Relaxed surfaces of Si3B4O12 (I-43d)

Miller indices refer to the conventional cell with roughly a = 9.9 Å. A slab's termination, or an adsorbate's site, needn't be the most stable one. Unless it was free, the lattice is the bulk crystal's, which may come from another functional.

A (110) slab (16 B, 48 O and 12 Si atoms), relaxed in r2SCAN with the first 30 atoms held:
76
Lattice="8.8086 0 0 -2.9362 8.3048 0 0 0 27.7785" pbc="T T F"
O 1.813 3.886 11.054
B 0.374 0.528 11.475
Si 6.606 1.557 11.491
O 6.217 3.128 11.491
O 8.217 1.478 11.627
O 6.217 5.443 11.952
O 1.591 0.693 12.064
B 1.816 4.152 12.39
B 6.22 4.152 12.39
O 5.995 0.693 12.716
O 1.813 5.443 12.828
O 3.813 1.478 13.154
B 4.778 0.528 13.305
Si 2.202 1.557 13.289
O 1.813 3.128 13.289
O 6.217 3.886 13.726
O 1.592 7.721 14.052
Si 2.202 6.229 14.188
O 3.813 6.151 14.324
O 1.592 0.928 14.65
Si 6.606 4.671 15.087
O -0.591 4.828 15.088
B 4.778 6.757 15.071
O 5.995 6.164 15.223
O 1.591 5.6 15.549
O 4.528 7.96 15.66
B 1.842 1.02 15.986
B 0.374 5.172 15.986
O 5.996 3.807 16.312
O 3.059 1.447 16.424
O 0.185 1.95 5.761
Si 0.463 0.955 6.859
O 5.363 8.118 7.418
O 5.94 0.158 7.717
O 1.872 0.774 7.65
B 4.108 7.658 7.705
O 3.932 6.349 8.04
B 2.595 1.777 8.261
O 3.926 1.659 8.515
O 1.896 2.889 8.629
B 4.533 5.504 8.925
Si 4.97 0.509 8.969
O 1.193 5.371 9.017
O 5.844 5.612 9.281
Si 2.174 4.206 9.525
O 3.757 4.548 9.498
B 0.546 6.409 9.625
O 1.102 7.649 9.595
O 6.003 0.98 10.117
O -0.625 6.193 10.295
Si 6.601 6.219 10.566
O 5.994 7.721 10.735
O 7.464 2.003 16.769
Si 8.077 0.512 16.9
O 0.883 0.65 16.882
B 6.247 2.607 16.911
O 0.081 5.094 17.31
O 5.282 2.009 17.663
Si 3.67 2.089 17.784
O 3.111 3.587 17.916
O 4.778 8.121 18.31
B 2.949 4.735 18.605
O 3.929 5.676 18.567
O 0.738 7.329 18.58
Si 0.468 5.726 18.744
O 3.21 1.286 19.1
B -0.034 8.276 19.233
O 1.787 4.989 19.296
Si 4.529 6.939 19.361
O -0.812 5.568 19.726
O -1.212 7.929 19.837
B -1.647 6.639 19.93
O 5.833 6.426 20.139
O 3.524 7.485 20.527
B 2.321 7.626 20.985
O 1.191 7.775 21.418

A (100) slab (24 B, 72 O and 18 Si atoms), relaxed in r2SCAN:
114
Lattice="10.1713 0 0 0 10.1713 0 0 0 28.9769" pbc="T T F"
O 9.605 9.321 6.99
O 8.233 1.565 7.627
O 0.709 1.413 7.701
Si 9.495 0.571 7.816
O 3.679 7.209 8.134
B 4.481 6.288 8.209
O 6.599 7.923 8.193
B 5.818 8.867 8.22
O 5.04 9.9 8.24
O 5.264 5.261 8.256
O 6.939 3.367 8.405
Si 9.929 8.551 8.435
O 2.922 1.168 8.499
B 8.079 2.636 8.477
O 1.347 8.432 8.637
B 1.617 1.5 8.721
O 9.172 7.175 8.742
Si 3.905 0.216 9.334
Si 6.411 4.636 9.251
O 9.436 9.917 9.265
O 9.038 2.979 9.385
O 7.545 5.693 9.592
B 8.184 6.899 9.654
B 2.21 8.194 9.668
O 1.246 1.897 9.972
O 3.175 9.121 10.003
O 4.673 1.017 10.51
O 1.943 7.181 10.545
Si 10.081 2.615 10.56
O 5.689 4.11 10.599
O 8.044 7.689 10.756
O 6.482 9.756 11.039
O 3.797 5.457 11.053
O 0.462 3.992 11.187
B 5.7 0.661 11.345
B 4.577 4.378 11.349
O 9.297 1.65 11.58
Si 2.654 6.387 11.75
Si 7.583 8.816 11.788
O 4.252 3.562 12.386
B 0.553 4.636 12.381
O 8.831 9.641 12.4
B 9.539 0.632 12.456
O 5.932 1.393 12.466
O 1.519 5.578 12.574
O 3.415 7.321 12.832
O 6.84 8.11 13.05
Si 5.085 2.507 13.292
O 0.317 0.822 13.415
O 9.851 4.321 13.377
O 2.063 9.098 13.631
O 8.115 6.206 13.684
B 3.152 8.29 13.756
B 7.05 7.036 13.863
O 6.164 3.39 14.109
O 4.002 1.699 14.17
Si 1.201 0 14.488
Si 8.969 5.086 14.488
O 4.002 8.473 14.807
O 6.164 6.781 14.867
B 7.05 3.135 15.114
B 3.152 1.882 15.221
O 2.063 1.073 15.346
O 8.115 3.965 15.292
O 9.851 5.851 15.6
O 0.317 9.349 15.562
Si 5.085 7.664 15.685
O 6.84 2.062 15.927
O 3.415 2.85 16.145
O 1.519 4.594 16.403
O 5.932 8.778 16.511
B 9.539 9.539 16.521
O 8.831 0.53 16.577
B 0.553 5.535 16.596
O 4.252 6.609 16.591
Si 7.583 1.355 17.188
Si 2.654 3.784 17.227
O 9.297 8.521 17.397
B 4.577 5.793 17.628
B 5.7 9.51 17.632
O 0.462 6.179 17.79
O 6.482 0.415 17.938
O 3.797 4.715 17.924
O 8.044 2.482 18.221
O 1.943 2.99 18.432
O 5.689 6.062 18.378
Si 10.081 7.557 18.417
O 4.673 9.154 18.467
O 3.175 1.05 18.974
O 1.246 8.274 19.005
B 2.21 1.977 19.309
B 8.184 3.272 19.323
O 7.545 4.479 19.385
O 9.038 7.192 19.591
Si 3.905 9.956 19.643
O 9.436 0.254 19.712
Si 6.411 5.535 19.725
O 9.172 2.996 20.235
O 1.347 1.739 20.34
B 1.617 8.671 20.256
Si 9.929 1.62 20.542
B 8.079 7.535 20.5
O 2.922 9.004 20.478
O 6.939 6.805 20.572
O 5.04 0.272 20.737
O 5.264 4.91 20.721
B 5.818 1.305 20.757
O 6.599 2.248 20.784
O 3.679 2.963 20.843
B 4.481 3.883 20.768
Si 9.495 9.601 21.16
O 8.233 8.606 21.35
O 0.709 8.758 21.275
O 9.605 0.85 21.987

A (211) slab (24 B, 72 O and 18 Si atoms), relaxed in r2SCAN with the first 44 atoms held:
114
Lattice="8.8086 0 0 0 14.3843 0 0 0 26.8562" pbc="T T F"
O 7.685 9.89 11.012
O 3.281 11.687 11.012
O 4.528 1.934 11.453
O 0.123 5.258 11.453
O 7.464 0.326 11.691
O 3.06 6.866 11.691
O 3.281 9.452 11.77
O 7.685 12.125 11.77
B 3.284 10.788 12.037
B 7.688 10.788 12.037
B 4.778 2.681 12.565
B 0.374 4.511 12.565
Si 3.67 8.091 12.556
Si 8.075 13.485 12.556
O 5.995 3.27 12.73
O 1.591 3.922 12.73
O 5.281 8.091 12.712
O 0.877 13.486 12.712
O 1.592 1.336 12.965
O 5.996 5.856 12.965
B 1.842 0 13.056
B 6.246 7.192 13.056
O 7.685 10.351 13.327
O 3.281 11.226 13.327
O 3.813 2.833 13.515
O 8.217 4.36 13.515
O 7.463 7.63 13.484
O 3.059 13.947 13.484
Si 2.202 2.697 13.594
Si 6.606 4.495 13.594
O 3.059 7.956 14.048
O 0.877 8.854 14.035
O 5.281 12.722 14.035
O 7.463 13.621 14.048
Si 8.075 8.99 14.113
Si 3.67 12.586 14.113
B 1.842 8.107 14.641
B 6.246 13.469 14.641
O 1.813 2.697 15.165
O 6.217 4.495 15.165
O 7.464 9.126 15.606
O 3.06 12.45 15.606
O 1.592 7.518 15.844
O 5.996 14.058 15.844
O 6.484 2.92 6.965
O 2.08 4.272 6.965
B 7.579 2.462 7.243
B 3.174 4.73 7.243
O 8.74 1.954 7.569
O 4.335 5.239 7.569
O 0.008 9.829 8.611
O 4.412 11.748 8.611
O 2.299 1.584 8.717
O 6.703 5.608 8.717
O 6.221 10.259 8.847
O 1.817 11.318 8.847
B 1.362 10.008 8.854
B 5.766 11.568 8.854
B 3.167 0.574 9.048
Si 0.797 2.083 8.954
Si 5.201 5.109 8.954
B 7.572 6.618 9.048
O 4.491 0.916 9.112
O 0.087 6.276 9.112
O 2.136 8.971 9.091
O 6.541 12.605 9.091
O 7.149 7.883 9.329
O 2.745 13.694 9.329
Si 7.493 9.469 9.444
Si 3.089 12.108 9.444
O 0.63 3.59 9.498
O 5.035 3.603 9.498
O 6.804 1.794 9.961
Si 5.218 2.071 9.96
Si 0.814 5.121 9.96
O 2.4 5.398 9.961
O 0.211 1.071 10.088
O 4.616 6.121 10.088
B 7.752 1.033 10.567
B 3.348 6.159 10.567
O 6.307 2.288 15.957
O 1.903 4.904 15.957
B 1.836 3.571 16.191
B 6.24 3.621 16.191
Si 6.523 0.898 16.743
Si 2.119 6.295 16.743
B 7.723 9.839 16.715
B 3.318 11.737 16.715
O 0.137 10.434 16.904
O 4.542 11.142 16.904
O 3.627 1.111 16.952
O 8.031 6.081 16.952
O 8.089 0.822 17.129
O 3.685 6.37 17.129
O 1.789 3.064 17.484
O 6.193 4.128 17.484
O 4.397 8.58 17.538
O 8.802 12.997 17.538
B 4.602 7.221 17.621
B 0.198 14.356 17.621
O 6.764 9.973 17.695
O 2.36 11.603 17.695
Si 5.158 9.975 17.846
Si 0.753 11.602 17.846
Si 2.393 1.633 17.926
Si 6.797 5.559 17.926
B 4.396 1.208 18.124
B 8.8 5.984 18.124
O 1.328 0.458 18.201
O 5.71 0.92 18.166
O 1.306 6.272 18.166
O 5.733 6.734 18.201
O 3.543 1.663 19.129
O 7.947 5.529 19.129

A (111) slab (32 B, 96 O and 24 Si atoms), relaxed in r2SCAN with the first 67 atoms held:
152
Lattice="14.3843 0 0 7.1922 12.4572 0 0 0 26.1788" pbc="T T F"
O 15.283 7.281 10.732
O 13.048 8.039 10.732
B 14.384 8.305 10.735
O 14.822 9.595 10.732
B 8.107 0.528 10.761
B 3.596 5.172 10.761
B 9.873 6.757 10.761
Si 15.283 5.71 11.121
Si 11.687 8.824 11.121
Si 16.182 10.381 11.121
O 2.697 0.676 11.264
O 12.45 1.998 11.264
O 6.429 9.783 11.264
O 7.518 0.693 11.978
O 4.932 0.928 11.979
O 11.114 3.807 11.979
O 4.034 5.6 11.978
O 10.025 6.164 11.978
O 5.53 7.721 11.979
B 3.596 1.02 12.229
B 11.703 2.604 12.229
O 6.294 3.128 12.2
O 8.528 3.886 12.2
B 7.192 4.152 12.203
O 6.755 5.443 12.2
B 6.277 8.833 12.229
Si 6.293 1.557 12.589
Si 9.889 4.671 12.589
Si 5.394 6.229 12.589
O 15.148 5.631 12.732
O 11.687 8.981 12.732
O 16.318 10.303 12.732
O 3.158 1.447 13.446
O 11.552 2.012 13.446
O 16.046 3.569 13.447
O 6.866 8.998 13.446
O 9.452 9.233 13.447
O 17.655 12.112 13.447
B 0 0 13.671
O 14.822 1.29 13.668
B 15.299 4.681 13.697
B 10.788 9.325 13.697
B 17.065 10.909 13.697
O 8.091 11.433 13.668
O 20.24 12.191 13.668
Si 11.687 0.519 14.058
Si 1.798 2.076 14.058
Si 8.091 9.862 14.058
O 6.429 1.478 14.2
O 9.89 4.828 14.2
O 5.258 6.151 14.2
O 14.71 4.846 14.914
O 12.125 5.081 14.915
O 18.306 7.96 14.915
O 11.226 9.752 14.914
O 17.217 10.316 14.914
O 12.722 11.874 14.915
O 13.486 7.281 15.136
O 15.721 8.039 15.136
B 14.384 8.305 15.139
O 13.947 9.595 15.136
B 6.277 0.528 15.165
B 10.788 5.172 15.165
B 4.511 6.757 15.165
Si 13.485 5.71 15.526
Si 17.081 8.824 15.526
Si 12.586 10.381 15.526
O 15.924 2.728 6.695
O 8.785 9.76 6.695
O 18.444 12.427 6.695
B 16.283 3.629 7.569
B 9.386 8.998 7.569
B 17.484 12.287 7.569
O 9.279 0.803 7.684
O 3.248 4.02 7.684
O 9.049 7.634 7.684
O 8.39 3.412 8.233
O 5.952 3.485 8.233
B 7.192 4.152 8.248
O 7.234 5.56 8.233
O 15.338 4.222 8.422
O 10.371 9.52 8.422
O 17.443 11.173 8.422
Si 9.197 2.05 8.716
Si 4.369 3.467 8.716
Si 8.01 6.94 8.716
O 13.24 3.178 8.959
O 19.396 9.878 8.959
O 10.516 11.859 8.959
B 0 0 9.237
O 3.708 2.017 9.209
O 10.784 2.203 9.209
B 14.257 4.042 9.227
O 7.084 8.237 9.209
B 18.14 10.326 9.227
B 10.756 10.546 9.227
O 13.115 0.57 9.26
O 1.128 0.814 9.26
O 7.333 11.073 9.26
Si 2.732 0.752 9.613
Si 12.367 1.99 9.613
Si 6.477 9.715 9.613
O 8.233 1.615 9.963
O 4.475 4.519 9.963
O 8.869 6.323 9.963
O 14.154 4.806 10.391
O 17.53 9.855 10.391
O 11.469 10.254 10.391
O 16.666 5.162 10.524
O 10.522 7.901 10.524
O 15.966 11.852 10.524
O 11.685 0.692 15.68
O 1.949 1.992 15.68
O 7.943 9.774 15.68
O 6.893 0.685 16.393
O 10.344 5.627 16.393
O 4.339 6.145 16.393
O 8.111 3.143 16.546
O 5.859 3.861 16.546
B 7.192 4.152 16.519
O 7.607 5.452 16.546
O 9.51 0.908 16.558
O 3.224 3.768 16.558
O 8.843 7.782 16.558
B 10.87 1.057 16.687
B 2.672 2.515 16.687
B 8.034 8.885 16.687
O 13.471 3.039 16.824
O 19.401 10.146 16.824
O 10.281 11.729 16.824
Si 8.103 1.575 16.98
Si 4.504 4.652 16.98
Si 8.969 6.23 16.98
O 13.479 5.463 17.151
O 17.298 8.942 17.151
O 12.376 10.509 17.151
B 13.268 4.204 17.593
B 18.494 9.389 17.593
B 11.391 11.322 17.593
O 11.394 1.563 17.853
O 2.849 1.808 17.853
O 7.334 9.086 17.853
Si 2.726 0.218 18.132
Si 12.832 2.252 18.132
Si 6.018 9.987 18.132
B 0 0 18.844
O 12.754 3.765 18.821
O 19.131 9.163 18.821
O 11.268 11.986 18.821
O 13.865 1.26 18.856
O 20.745 11.377 18.856
O 8.543 12.277 18.856
